Relaxed surfaces of BiScS3 (R3c)

Miller indices refer to the conventional cell with roughly a = 6.8 Å, c = 18.0 Å. A slab's termination, or an adsorbate's site, needn't be the most stable one. Unless it was free, the lattice is the bulk crystal's, which may come from another functional.

A (11-20) slab (6 Bi, 18 S and 6 Sc atoms), relaxed in r2SCAN+rVV10:
30
Lattice="7.0868 0 0 0.5468 9.8118 0 0 0 24.4901" pbc="T T F"
S 1.852 1.851 7.692
S 4.281 7.166 7.786
S 6.264 4.323 7.909
Bi 3.81 4.722 8.764
Bi 3.414 0.112 8.906
Sc 6.848 2.04 8.86
Sc 6.439 6.77 8.923
S 6.84 9.298 9.152
S 4.43 2.264 10.265
S 1.515 6.054 10.307
S 5.084 5.893 10.848
S 0.706 2.484 11.092
S 3.086 9.294 11.357
Bi 6.996 0.031 12.117
Sc 3.178 6.84 12.222
Sc 2.904 1.934 12.268
Bi 7.269 4.937 12.373
S 2.813 4.389 13.133
S 0.979 7.39 13.398
S 4.811 0.988 13.642
S 1.242 1.148 14.183
S 4.703 7.17 14.225
S 6.567 4.393 15.338
Sc 6.166 1.864 15.567
Bi 3.687 5.018 15.584
Sc 7.121 6.946 15.63
Bi 4.083 9.628 15.726
S 6.538 9.229 16.581
S 4.007 2.26 16.704
S 2.125 6.757 16.799

A (11-20) slab with H added as an adsorbate (6 Bi, 1 H, 18 S and 6 Sc atoms, net moment 1 μB), relaxed in r2SCAN+rVV10 with the first 20 atoms held:
31
Lattice="7.0868 0 0 0.5468 9.8118 0 0 0 24.4901" pbc="T T F"
S 1.852 1.851 6.442
S 4.281 7.166 6.536
S 6.264 4.323 6.659
Bi 3.81 4.722 7.514
Sc 6.848 2.04 7.61
Bi 3.414 0.112 7.656
Sc 6.439 6.77 7.673
S 6.84 9.298 7.902
S 4.43 2.264 9.015
S 1.515 6.054 9.057
S 5.084 5.893 9.598
S 0.706 2.484 9.842
S 3.086 9.294 10.107
Bi 6.996 0.031 10.867
Sc 2.904 1.934 11.018
Sc 3.178 6.84 10.972
Bi 7.269 4.937 11.123
S 2.813 4.389 11.883
S 0.979 7.39 12.148
S 4.811 0.988 12.392
S 1.261 1.134 12.976
S 4.465 7.248 13.159
S 6.363 4.352 13.926
Sc 6.133 1.734 14.249
Sc 6.784 7.018 14.221
Bi 3.725 4.684 14.378
Bi 3.943 9.625 14.727
S 6.529 9.217 15.368
S 4.029 2.306 15.591
S 1.429 6.052 15.795
H 2.125 7.178 16.07

A (11-20) slab with H added as an adsorbate (6 Bi, 1 H, 18 S and 6 Sc atoms, net moment 1 μB), relaxed in r2SCAN+rVV10 with the first 20 atoms held:
31
Lattice="7.0868 0 0 0.5468 9.8118 0 0 0 24.4901" pbc="T T F"
S 1.852 1.851 6.442
S 4.281 7.166 6.536
S 6.264 4.323 6.659
Bi 3.81 4.722 7.514
Sc 6.848 2.04 7.61
Bi 3.414 0.112 7.656
Sc 6.439 6.77 7.673
S 6.84 9.298 7.902
S 4.43 2.264 9.015
S 1.515 6.054 9.057
S 5.084 5.893 9.598
S 0.706 2.484 9.842
S 3.086 9.294 10.107
Bi 6.996 0.031 10.867
Sc 2.904 1.934 11.018
Sc 3.178 6.84 10.972
Bi 7.269 4.937 11.123
S 2.813 4.389 11.883
S 0.979 7.39 12.148
S 4.811 0.988 12.392
S 1.255 1.107 12.963
S 4.651 7.251 13.039
S 6.658 4.369 14.068
Sc 6.206 1.799 14.291
Sc 6.918 7.006 14.28
Bi 4.074 9.531 14.401
Bi 4.089 4.727 14.717
S 6.496 9.22 15.374
S 2.095 7.024 15.471
S 4.219 2.273 15.687
H 1.708 7.04 16.761

A (11-20) slab (6 Bi, 18 S and 6 Sc atoms), relaxed in r2SCAN+rVV10 with the first 20 atoms held:
30
Lattice="7.0868 0 0 0.5468 9.8118 0 0 0 24.4901" pbc="T T F"
S 1.852 1.851 6.442
S 4.281 7.166 6.536
S 6.264 4.323 6.659
Bi 3.81 4.722 7.514
Sc 6.848 2.04 7.61
Bi 3.414 0.112 7.656
Sc 6.439 6.77 7.673
S 6.84 9.298 7.902
S 4.43 2.264 9.015
S 1.515 6.054 9.057
S 5.084 5.893 9.598
S 0.706 2.484 9.842
S 3.086 9.294 10.107
Bi 6.996 0.031 10.867
Sc 2.904 1.934 11.018
Sc 3.178 6.84 10.972
Bi 7.269 4.937 11.123
S 2.813 4.389 11.883
S 0.979 7.39 12.148
S 4.811 0.988 12.392
S 4.755 7.267 12.886
S 1.199 1.113 12.965
S 6.518 4.465 14.133
Sc 6.037 1.756 14.339
Bi 3.83 4.779 14.381
Sc 7.155 7.072 14.417
Bi 3.799 9.189 14.38
S 3.916 2.39 15.418
S 6.305 9.207 15.424
S 2.245 7.105 15.493
